Relaxed surfaces of Mg7Nb18O36 (P-3m1)

Miller indices refer to the conventional cell with roughly a = 8.8 Å, c = 10.5 Å. A slab's termination, or an adsorbate's site, needn't be the most stable one. Unless it was free, the lattice is the bulk crystal's, which may come from another functional.

A (0001) slab (14 Mg, 36 Nb and 72 O atoms), relaxed in r2SCAN:
122
Lattice="8.8199 0 0 0 15.2766 0 0 0 25.2801" pbc="T T F"
Mg 0 0.004 7.641
O 1.406 0.812 8.73
O 7.414 0.812 8.73
O 0 13.659 8.727
O 4.41 0.836 8.819
O 0 3.352 8.842
O 2.929 3.391 8.819
O 5.891 3.391 8.819
O 1.484 5.934 8.82
O 4.41 5.915 8.825
O 7.336 5.934 8.82
O 0 8.471 8.821
O 2.926 8.495 8.823
O 5.894 8.495 8.823
O 1.484 11.048 8.822
O 4.41 11.035 8.824
O 7.336 11.048 8.822
O 2.92 13.605 8.845
O 5.9 13.605 8.845
Nb 2.963 1.708 9.978
Nb 5.856 1.708 9.978
Nb 1.446 4.242 9.979
Nb 4.41 4.192 9.973
Nb 7.374 4.242 9.979
Nb 0 6.742 9.958
Nb 2.97 6.802 9.964
Nb 5.85 6.802 9.964
Nb 4.41 9.307 9.963
Nb 1.434 9.358 9.967
Nb 7.385 9.358 9.967
Nb 0 11.864 9.973
Nb 2.96 11.909 9.978
Nb 5.86 11.909 9.978
Nb 4.41 14.424 9.999
Nb 0 1.687 10.055
Nb 1.467 14.435 10.053
Nb 7.353 14.435 10.053
O 4.41 5.846 11.348
O 1.547 5.98 11.344
O 7.273 5.98 11.344
O 0 8.392 11.339
O 2.861 8.532 11.344
O 5.958 8.532 11.344
O 4.41 10.946 11.349
O 4.41 0.772 11.367
O 1.551 0.895 11.379
O 7.269 0.895 11.379
O 0 3.33 11.383
O 2.865 3.43 11.355
O 5.955 3.43 11.355
O 1.543 11.083 11.35
O 7.276 11.083 11.35
O 0 13.49 11.375
O 2.885 13.616 11.388
O 5.935 13.616 11.388
Mg 2.933 5.088 12.621
Mg 5.887 5.088 12.621
Mg 1.463 7.633 12.613
Mg 7.357 7.633 12.613
Mg 2.94 10.192 12.621
Mg 5.88 10.192 12.621
Mg 2.947 0.006 12.667
Mg 5.873 0.006 12.667
Mg 1.477 2.551 12.66
Mg 7.343 2.551 12.66
Mg 1.47 12.723 12.659
Mg 7.35 12.723 12.659
O 2.863 1.659 13.937
O 5.957 1.659 13.937
O 0 1.792 13.932
O 1.545 4.208 13.925
O 7.275 4.208 13.925
O 4.41 4.308 13.897
O 2.859 6.743 13.901
O 5.961 6.743 13.901
O 0 6.866 13.913
O 1.525 9.299 13.892
O 7.295 9.299 13.892
O 4.41 9.425 13.906
O 2.866 11.832 13.93
O 5.953 11.832 13.93
O 0 11.969 13.931
O 1.549 14.383 13.936
O 7.271 14.383 13.936
O 4.41 14.523 13.941
Nb 4.41 5.951 15.225
Nb 2.943 8.48 15.227
Nb 5.877 8.48 15.227
Nb 1.44 0.837 15.316
Nb 7.38 0.837 15.316
Nb 4.41 0.897 15.322
Nb 0 3.446 15.307
Nb 2.964 3.396 15.301
Nb 5.856 3.396 15.301
Nb 1.446 5.93 15.302
Nb 7.373 5.93 15.302
Nb 0 8.491 15.281
Nb 1.45 11.006 15.302
Nb 7.37 11.006 15.302
Nb 4.41 11.051 15.307
Nb 0 13.608 15.317
Nb 2.975 13.557 15.313
Nb 5.844 13.557 15.313
O 4.41 4.286 16.438
O 1.49 9.31 16.435
O 7.33 9.31 16.435
O 0 1.723 16.455
O 2.926 1.705 16.46
O 5.893 1.705 16.46
O 1.481 4.247 16.461
O 7.339 4.247 16.461
O 0 6.802 16.461
O 0 11.88 16.456
O 2.926 11.867 16.458
O 5.894 11.867 16.458
O 1.484 14.42 16.457
O 4.41 14.444 16.459
O 7.336 14.42 16.457
O 3.004 6.826 16.55
O 5.816 6.826 16.55
O 4.41 9.256 16.553
Mg 4.41 7.634 17.639

A (10-10) slab (14 Mg, 36 Nb and 72 O atoms), relaxed in r2SCAN:
122
Lattice="8.8199 0 0 0 10.5001 0 0 0 30.9259" pbc="T T F"
Nb 2.931 2.717 7.522
Nb 5.889 2.717 7.522
Nb 0 2.818 7.564
O 1.458 1.525 8.121
O 7.362 1.525 8.121
O 4.41 1.523 8.168
O 1.575 4.038 8.29
O 7.245 4.038 8.29
O 4.41 4.107 8.297
Mg 2.9 5.322 9.235
Mg 5.92 5.322 9.235
O 4.41 6.579 9.841
Nb 1.454 2.587 9.994
Nb 7.366 2.587 9.994
Nb 4.41 2.664 9.988
O 1.498 8.993 10.023
O 7.322 8.993 10.023
O 1.572 6.495 10.105
O 7.248 6.495 10.105
O 4.41 9.133 10.142
Nb 2.95 7.913 10.75
Nb 5.87 7.913 10.75
Nb 0 7.963 10.671
O 0 1.422 10.804
O 3.013 1.39 10.828
O 5.807 1.39 10.828
O 2.872 3.961 10.794
O 5.948 3.961 10.794
O 0 3.945 10.915
Mg 1.448 5.273 11.698
Mg 7.372 5.273 11.698
Mg 4.41 10.497 11.686
O 0 6.572 12.383
O 0 9.046 12.385
O 2.996 9.102 12.433
O 5.824 9.102 12.433
Nb 0 2.581 12.536
Nb 2.948 2.631 12.517
Nb 5.872 2.631 12.517
O 2.869 6.543 12.535
O 5.951 6.543 12.535
O 1.49 1.436 13.343
O 4.41 1.36 13.27
O 7.33 1.436 13.343
O 1.53 3.981 13.326
O 7.29 3.981 13.326
Nb 1.445 7.93 13.346
Nb 4.41 7.856 13.324
Nb 7.375 7.93 13.346
O 4.41 3.968 13.451
Mg 2.941 5.252 14.211
Mg 5.879 5.252 14.211
Nb 1.455 2.58 15.044
Nb 7.365 2.58 15.044
O 4.41 6.518 14.966
O 1.484 9.08 15.012
O 4.41 9.054 14.991
O 7.336 9.08 15.012
Nb 4.41 2.566 15.081
O 1.542 6.545 15.066
O 7.278 6.545 15.066
Nb 0 7.934 15.845
O 0 1.446 15.934
O 2.926 1.42 15.914
O 5.894 1.42 15.914
O 2.868 3.955 15.86
O 5.952 3.955 15.86
Nb 2.955 7.921 15.882
Nb 5.865 7.921 15.882
O 0 3.982 15.96
Mg 1.469 5.248 16.715
Mg 7.351 5.248 16.715
O 0 6.532 17.474
Nb 0 2.644 17.602
Nb 2.965 2.57 17.58
Nb 5.855 2.57 17.58
O 2.88 6.519 17.599
O 5.94 6.519 17.599
O 2.92 9.064 17.583
O 5.9 9.064 17.583
O 0 9.14 17.656
O 1.541 3.957 18.391
O 7.279 3.957 18.391
Nb 1.462 7.869 18.409
Nb 4.41 7.919 18.389
Nb 7.358 7.869 18.409
O 1.414 1.398 18.493
O 7.406 1.398 18.493
O 4.41 1.454 18.541
O 4.41 3.928 18.543
Mg 0 0.003 19.24
Mg 2.962 5.227 19.228
Mg 5.858 5.227 19.228
O 4.41 6.555 20.011
O 1.538 6.539 20.132
O 7.282 6.539 20.132
O 1.397 9.11 20.098
O 4.41 9.078 20.122
O 7.423 9.11 20.098
Nb 1.46 2.587 20.176
Nb 7.36 2.587 20.176
Nb 4.41 2.537 20.255
O 0 1.367 20.784
O 2.838 4.005 20.821
O 5.982 4.005 20.821
O 2.912 1.507 20.903
O 5.908 1.507 20.903
Nb 0 7.836 20.938
Nb 2.956 7.913 20.932
Nb 5.864 7.913 20.932
O 0 3.921 21.085
Mg 1.51 5.178 21.691
Mg 7.31 5.178 21.691
O 0 6.393 22.629
O 2.835 6.462 22.636
O 5.985 6.462 22.636
O 0 8.977 22.758
O 2.952 8.976 22.805
O 5.868 8.976 22.805
Nb 4.41 7.682 23.361
Nb 1.479 7.783 23.404
Nb 7.341 7.783 23.404

A (01-11) slab (14 Mg, 36 Nb and 72 O atoms), relaxed in r2SCAN with the first 47 atoms held:
122
Lattice="8.8199 0 0 -4.41 12.9845 0 0 0 28.2663" pbc="T T F"
O -3.012 12.341 11.455
O 0 12.322 11.498
O 3.012 12.341 11.455
O 1.485 3.643 12.576
O 7.335 3.643 12.576
O 4.41 3.688 12.588
O 0 10.236 12.932
Nb 4.41 11.838 12.902
Nb -1.444 11.916 12.884
Nb 1.444 11.916 12.884
O 2.857 7.178 13.104
O 5.963 7.178 13.104
Mg -1.455 8.739 13.077
Mg 1.455 8.739 13.077
O -2.857 10.3 13.05
O 2.857 10.3 13.05
O 0 7.241 13.223
Nb -1.444 5.562 13.27
Nb 1.444 5.562 13.27
Nb 4.41 5.639 13.253
O 0 0.805 13.567
O 2.925 0.851 13.579
O 5.895 0.851 13.579
O 3.012 5.137 14.699
O 5.808 5.137 14.699
O 0 5.156 14.656
Nb 1.452 0.415 14.947
Nb 4.41 0.402 14.906
Nb 7.368 0.415 14.947
O 4.41 11.722 15.02
Mg -2.933 10.244 15.146
Mg 2.933 10.244 15.146
O -1.544 11.809 15.094
O 1.544 11.809 15.094
O -1.53 8.691 15.168
O 1.53 8.691 15.168
Nb 2.954 7.123 15.292
Nb 5.866 7.123 15.292
O 4.41 8.76 15.279
Nb 0 7.092 15.35
O 1.494 2.327 15.66
O 7.326 2.327 15.66
O 4.41 2.425 15.674
Mg 4.41 4.493 16.166
O 4.41 6.561 16.657
O -1.494 6.659 16.672
O 1.494 6.659 16.672
O -2.954 9.316 7.387
O 2.954 9.316 7.387
O 0 9.611 7.534
Nb -1.549 9.019 8.547
Nb 1.549 9.019 8.547
O 0 7.385 8.717
Nb 4.41 8.857 8.728
Nb 1.531 2.934 9.025
Nb 7.289 2.934 9.025
O 2.855 4.445 8.992
O 5.965 4.445 8.992
O 0 4.491 8.968
Mg -1.463 6.01 9.021
Mg 1.463 6.01 9.021
O 2.822 7.418 9.04
O 5.998 7.418 9.04
Nb 4.41 2.996 9.055
O -1.438 10.81 9.447
O 1.438 10.81 9.447
O 4.41 10.774 9.416
O 0 2.235 10.232
O 2.922 2.233 10.251
O 5.897 2.233 10.251
Nb -2.959 10.361 10.827
Nb 0 10.422 10.85
Nb 2.959 10.361 10.827
O 4.41 8.737 10.883
Mg 2.923 7.313 11.043
Mg 5.897 7.313 11.043
O -1.494 8.842 10.998
O 1.494 8.842 10.998
O -1.525 5.733 11.102
O 1.525 5.733 11.102
Nb 0 4.213 11.197
Nb 2.959 4.161 11.209
Nb 5.861 4.161 11.209
O 4.41 5.793 11.158
Mg 0 0.953 11.541
O 4.41 0.212 17.031
Nb 2.945 1.83 17.013
Nb 5.875 1.83 17.013
Nb 0 1.86 16.973
O 1.522 0.281 17.125
O 7.298 0.281 17.125
O -2.864 10.15 17.229
O 2.864 10.15 17.229
Mg -1.46 11.677 17.178
Mg 1.46 11.677 17.178
Nb -1.454 8.56 17.356
Nb 1.454 8.56 17.356
Nb 4.41 8.605 17.412
O 0 10.224 17.38
O 0 3.837 17.702
O 3.044 3.849 17.711
O 5.776 3.849 17.711
O 0 8.229 18.814
O 2.912 8.187 18.789
O 5.908 8.187 18.789
Nb 1.458 3.27 18.977
Nb 7.362 3.27 18.977
Nb 4.41 3.14 19.074
Mg 1.5 0.11 19.184
Mg 7.32 0.11 19.184
O 0 1.685 19.18
O 2.821 1.724 19.208
O 5.999 1.724 19.208
O -1.597 11.594 19.188
O 1.597 11.594 19.188
O 4.41 11.731 19.361
Nb -2.989 10.07 19.525
Nb 2.989 10.07 19.525
Nb 0 10.08 19.614
O -1.474 9.62 20.718
O 1.474 9.62 20.718
O 4.41 9.68 20.771

A (0001) slab (7 Mg, 18 Nb and 36 O atoms), relaxed in r2SCAN with the first 33 atoms held:
61
Lattice="8.8199 0 0 -4.41 7.6383 0 0 0 23.8973" pbc="T T F"
Nb 0 1.681 10.03
Nb 2.966 1.713 9.958
Nb 5.854 1.713 9.958
Nb 4.41 4.213 9.958
Nb -1.452 4.254 9.971
Nb 1.452 4.254 9.971
Nb -2.954 6.798 10.03
Nb 0 6.769 9.971
Nb 2.954 6.798 10.03
O 4.41 0.763 11.344
O 2.866 3.437 11.344
O 5.954 3.437 11.344
O 1.553 0.897 11.362
O 7.267 0.897 11.362
O 0 3.326 11.371
O 4.41 5.845 11.362
O -1.53 5.975 11.371
O 1.53 5.975 11.371
Mg 2.955 0 12.64
Mg 5.865 0 12.64
Mg -1.477 2.559 12.64
Mg 1.477 2.559 12.64
Mg -2.933 5.08 12.64
Mg 2.933 5.08 12.64
O 2.88 1.663 13.909
O 5.94 1.663 13.909
O 0 1.793 13.919
O -1.544 4.201 13.937
O 1.544 4.201 13.937
O 4.41 4.312 13.909
O -2.857 6.742 13.919
O 2.857 6.742 13.919
O 0 6.875 13.937
Mg 0 0 7.64
O 1.41 0.814 8.701
O 7.41 0.814 8.701
O 4.41 6.01 8.701
O 4.41 0.836 8.794
O 0 3.367 8.818
O 2.929 3.401 8.794
O 5.891 3.401 8.794
O -1.494 5.955 8.818
O 1.494 5.955 8.818
Nb 1.44 0.831 15.29
Nb 7.38 0.831 15.29
Nb 4.41 0.886 15.302
Nb 0 3.43 15.308
Nb 2.973 3.376 15.302
Nb 5.847 3.376 15.302
Nb -1.439 5.923 15.308
Nb 1.439 5.923 15.308
Nb 4.41 5.976 15.29
O 0 1.708 16.434
O 2.925 1.689 16.437
O 5.895 1.689 16.437
O -1.487 4.234 16.446
O 1.487 4.234 16.446
O 4.41 4.261 16.437
O -2.931 6.784 16.434
O 0 6.809 16.446
O 2.931 6.784 16.434

A (10-11) slab (14 Mg, 36 Nb and 72 O atoms), relaxed in r2SCAN:
122
Lattice="8.8199 0 0 4.41 12.9845 0 0 0 27.1337" pbc="T T F"
O 2.884 6.615 6.995
O 5.894 7.455 7.26
O 5.85 12.248 7.785
O 2.965 1.968 8.243
O 5.878 2.043 8.201
Nb 4.369 6.734 8.242
O 8.842 1.994 8.268
Nb 7.383 6.813 8.322
Nb 10.27 6.766 8.305
O 8.837 11.906 8.327
O 8.846 8.156 8.433
O 11.738 11.665 8.502
Nb 2.91 0.088 8.564
Nb 8.688 0.12 8.707
Nb 5.994 0.194 8.695
O 4.399 4.847 8.901
O 7.331 4.863 8.895
O 10.317 4.816 8.96
Mg 1.469 2.801 9.242
Mg 4.414 2.861 9.178
Mg 7.382 2.879 9.161
O 1.562 0.615 10.062
O 7.3 0.643 10.201
O 4.447 0.767 10.202
O 4.392 6.989 10.161
O 7.407 6.962 10.309
Nb 2.924 5.448 10.399
Nb 8.826 5.364 10.385
Nb 5.878 5.457 10.372
O 10.22 6.93 10.356
Mg 8.847 8.481 10.516
O 4.447 10.081 10.617
O 7.418 10.06 10.589
O 10.208 10.062 10.601
Nb 8.826 11.622 10.646
Nb 5.869 11.493 10.653
Nb 11.769 11.511 10.663
O 5.875 3.284 10.846
O 8.814 3.325 10.832
O 2.946 3.272 10.858
Mg 2.905 1.246 11.519
Mg 5.912 1.252 11.56
O 7.282 12.229 12.083
O 10.355 12.209 12.112
O 4.409 12.121 12.193
Nb 1.457 3.871 12.386
Nb 4.412 3.945 12.404
Nb 7.353 3.87 12.385
O 2.919 5.346 12.421
O 8.816 5.317 12.405
O 5.898 5.352 12.396
O 8.819 8.64 12.585
O 5.903 8.663 12.696
O 11.745 8.666 12.697
Nb 4.408 10.055 12.714
Nb 7.363 10.119 12.706
Nb 10.283 10.119 12.714
O 4.409 1.848 12.881
O 1.53 1.742 12.962
O 7.285 1.74 12.982
Mg 5.862 12.741 13.561
Mg 11.778 12.732 13.573
O 5.945 10.749 14.152
O 11.7 10.747 14.172
O 8.821 10.641 14.253
Nb 2.947 2.37 14.419
Nb 5.867 2.37 14.428
Nb 8.822 2.434 14.42
O 1.485 3.823 14.437
O 7.327 3.826 14.437
O 4.411 3.849 14.549
O 7.332 7.137 14.738
O 10.311 7.143 14.713
O 4.414 7.171 14.729
Nb 8.818 8.543 14.73
Nb 2.953 8.618 14.748
Nb 5.876 8.619 14.749
O 8.821 0.368 14.941
O 2.875 0.28 15.022
O 5.948 0.26 15.051
Mg 7.318 11.237 15.574
Mg 10.325 11.243 15.615
O 4.416 9.164 16.301
O 7.355 9.205 16.288
O 10.284 9.217 16.275
Nb 4.404 0.867 16.488
Nb 1.46 0.978 16.47
Nb 7.361 0.996 16.481
O 3.022 2.426 16.533
O 5.812 2.429 16.544
O 8.783 2.408 16.517
Mg 4.383 4.008 16.618
Nb 10.306 7.041 16.734
Nb 4.404 7.125 16.749
O 5.823 5.527 16.825
O 3.01 5.559 16.778
Nb 7.352 7.032 16.762
O 8.782 11.722 16.932
O 5.93 11.846 16.933
O 8.837 5.5 16.972
O 11.668 11.874 17.072
Mg 11.761 9.688 17.892
Mg 5.848 9.61 17.973
Mg 8.816 9.628 17.956
O 5.899 7.626 18.239
O 8.831 7.642 18.232
O 2.912 7.673 18.173
Nb 7.236 12.295 18.438
Nb 4.542 12.369 18.427
O 1.492 0.824 18.632
Nb 10.32 12.401 18.569
O 4.384 4.333 18.701
O 4.393 0.583 18.807
Nb 2.96 5.723 18.828
Nb 5.847 5.676 18.812
Nb 8.86 5.754 18.891
O 7.352 10.446 18.933
O 4.388 10.495 18.865
O 10.265 10.521 18.891
O 7.38 0.241 19.349
O 7.336 5.034 19.873
O 10.346 5.874 20.139

A (11-21) slab (21 Mg, 54 Nb and 108 O atoms), relaxed in r2SCAN:
183
Lattice="13.7129 0 0 5.2037 12.6872 0 0 0 27.395" pbc="T T F"
O 9.121 8.036 7.423
O 6.353 12.237 7.445
O 11.742 3.838 7.538
Nb 1.063 1.321 7.919
Nb 9.128 9.767 7.926
Nb 11.872 5.617 8.08
O 2.958 6.032 8.23
O 14.029 10.275 8.191
O 5.917 1.775 8.291
O 12.985 1.508 8.558
Nb 4.814 5.747 8.605
O 11.034 9.479 8.569
O 2.957 0.937 8.655
O 13.797 5.18 8.654
O 7.327 9.906 8.66
Nb 15.851 10.073 8.745
Nb 7.794 1.379 8.856
Mg 1.966 4.494 8.944
O 9.991 5.608 8.927
Mg 4.843 0.321 9.026
O 4.934 7.507 8.952
Mg 12.927 8.834 8.965
O 15.962 11.815 9.104
O 7.898 3.329 9.174
Nb 12.781 3.422 9.288
Nb 10.116 7.645 9.281
Nb 7.166 11.859 9.311
O 3.959 3.811 9.466
O 14.816 7.985 9.49
O 11.987 12.24 9.548
O 1.141 2.731 9.625
O 9.218 11.209 9.607
O 12.076 7.001 9.745
Mg 8.154 5.202 9.809
O 6.125 5.08 9.917
Nb 6.004 3.029 9.965
Nb 3.096 7.328 9.97
Nb 14.008 11.638 9.973
O 8.22 7.321 10.145
O 5.357 11.693 10.144
O 11.041 3.257 10.208
Mg 3 2.103 10.308
Mg 13.91 6.299 10.347
O 16.812 9.309 10.29
Mg 11.058 10.545 10.328
O 8.748 0.906 10.52
Nb 13.764 1.023 10.647
Nb 8.106 9.451 10.646
Nb 11.019 5.3 10.735
O 12.983 9.866 10.746
O 4.909 1.39 10.784
O 15.821 5.614 10.765
O 2.019 0.398 11.156
O 12.956 4.613 11.206
O 10.09 8.891 11.167
Nb 14.926 9.094 11.331
Nb 6.914 0.621 11.411
Nb 4.099 4.882 11.365
O 9.122 5.057 11.537
O 6.31 9.247 11.517
O 11.985 0.809 11.554
O 6.858 2.691 11.73
O 4.064 6.893 11.689
O 15 11.093 11.887
Nb 11.946 2.826 12.008
Nb 9.148 7.097 12.02
Nb 6.251 11.266 11.977
O 3.1 3.082 12.127
O 13.976 7.292 12.162
O 11.122 11.517 12.18
O 13.943 2.108 12.552
O 11.117 6.332 12.639
O 8.255 10.545 12.551
Nb 5.057 2.428 12.692
Nb 15.956 6.676 12.691
Nb 13.09 10.877 12.688
O 10.101 2.619 12.914
O 7.301 6.845 12.889
O 18.044 11.075 12.928
Mg 2.124 1.41 12.996
Mg 10.161 9.889 13.04
O 5.017 4.479 13.08
Mg 13.004 5.645 13.056
O 15.896 8.773 13.129
O 7.851 0.209 13.16
Nb 7.223 8.855 13.347
Nb 12.924 0.425 13.369
Nb 10.061 4.616 13.394
O 3.972 0.703 13.561
O 14.86 4.965 13.559
O 12.015 9.184 13.602
Mg 16.08 10.785 13.697
O 12.096 3.918 13.835
O 9.272 8.179 13.834
O 6.432 12.386 13.793
Nb 6.02 0.028 14.048
Nb 3.182 4.267 14.001
Nb 14.033 8.458 14.026
O 5.393 8.674 14.235
O 11.061 0.109 14.266
Mg 13.953 3.237 14.339
O 8.227 4.403 14.315
Mg 11.12 7.472 14.399
Mg 8.286 11.681 14.355
O 5.943 2.038 14.505
O 3.142 6.263 14.481
O 14.117 10.495 14.467
Nb 11.001 2.207 14.704
Nb 8.186 6.455 14.703
Nb 5.357 10.692 14.707
O 2.126 2.551 14.756
O 13.014 6.775 14.843
O 10.192 11.025 14.844
O 12.981 1.591 15.233
O 7.325 10.052 15.215
O 10.144 5.801 15.268
Nb 4.096 1.785 15.375
Nb 15.01 6.056 15.387
Nb 12.196 10.303 15.418
O 17.16 10.476 15.508
O 9.18 1.99 15.706
O 6.385 6.191 15.665
O 14.972 8.073 15.841
O 4.122 3.826 15.858
O 12.137 12.323 15.878
Nb 9.144 4 16.03
Nb 6.33 8.262 15.984
Nb 17.234 12.475 16.064
O 14 4.27 16.189
O 11.225 8.484 16.239
O 8.357 12.679 16.228
O 11.135 3.269 16.63
O 8.334 7.492 16.611
O 5.465 11.704 16.649
Nb 2.225 3.583 16.66
Nb 13.192 7.86 16.748
Nb 10.341 12.119 16.749
O 4.495 7.976 16.875
Mg 13.047 2.583 17.048
Mg 10.243 6.779 17.087
Mg 7.389 11.025 17.067
O 15.348 12.26 17.105
O 15.916 5.625 17.187
O 5.024 1.561 17.25
O 13.09 9.876 17.251
Nb 10.147 1.554 17.425
Nb 7.24 5.854 17.43
Nb 4.44 9.932 17.422
O 7.118 3.803 17.478
Mg 5.09 3.681 17.586
O 1.168 1.882 17.65
O 12.103 6.151 17.77
O 6.46 9.33 17.847
O 9.23 10.361 17.788
O 12.14 0.898 17.904
O 9.285 5.072 17.929
Nb 3.128 1.238 18.114
Nb 14.176 5.461 18.107
Nb 11.282 9.71 18.084
O 5.346 5.554 18.221
O 16.198 9.755 18.291
Mg 0.317 0.048 18.43
O 8.31 1.375 18.443
Mg 8.4 8.562 18.369
O 3.253 3.275 18.468
Mg 11.278 4.388 18.451
Nb 5.45 7.504 18.538
Nb 16.309 11.497 18.65
O 13.16 3.703 18.741
O 10.287 7.946 18.74
O 11.12 11.663 18.735
Nb 8.429 3.136 18.79
O 13.972 7.374 18.837
O 7.413 12.091 18.826
O 7.327 7.107 19.104
O 10.286 2.85 19.165
O 18.131 11.295 19.204
Nb 1.371 3.265 19.315
Nb 12.18 7.561 19.476
Nb 9.319 11.803 19.469
O 15.215 5.045 19.857
O 4.122 0.846 19.972
O 12.094 9.332 19.95
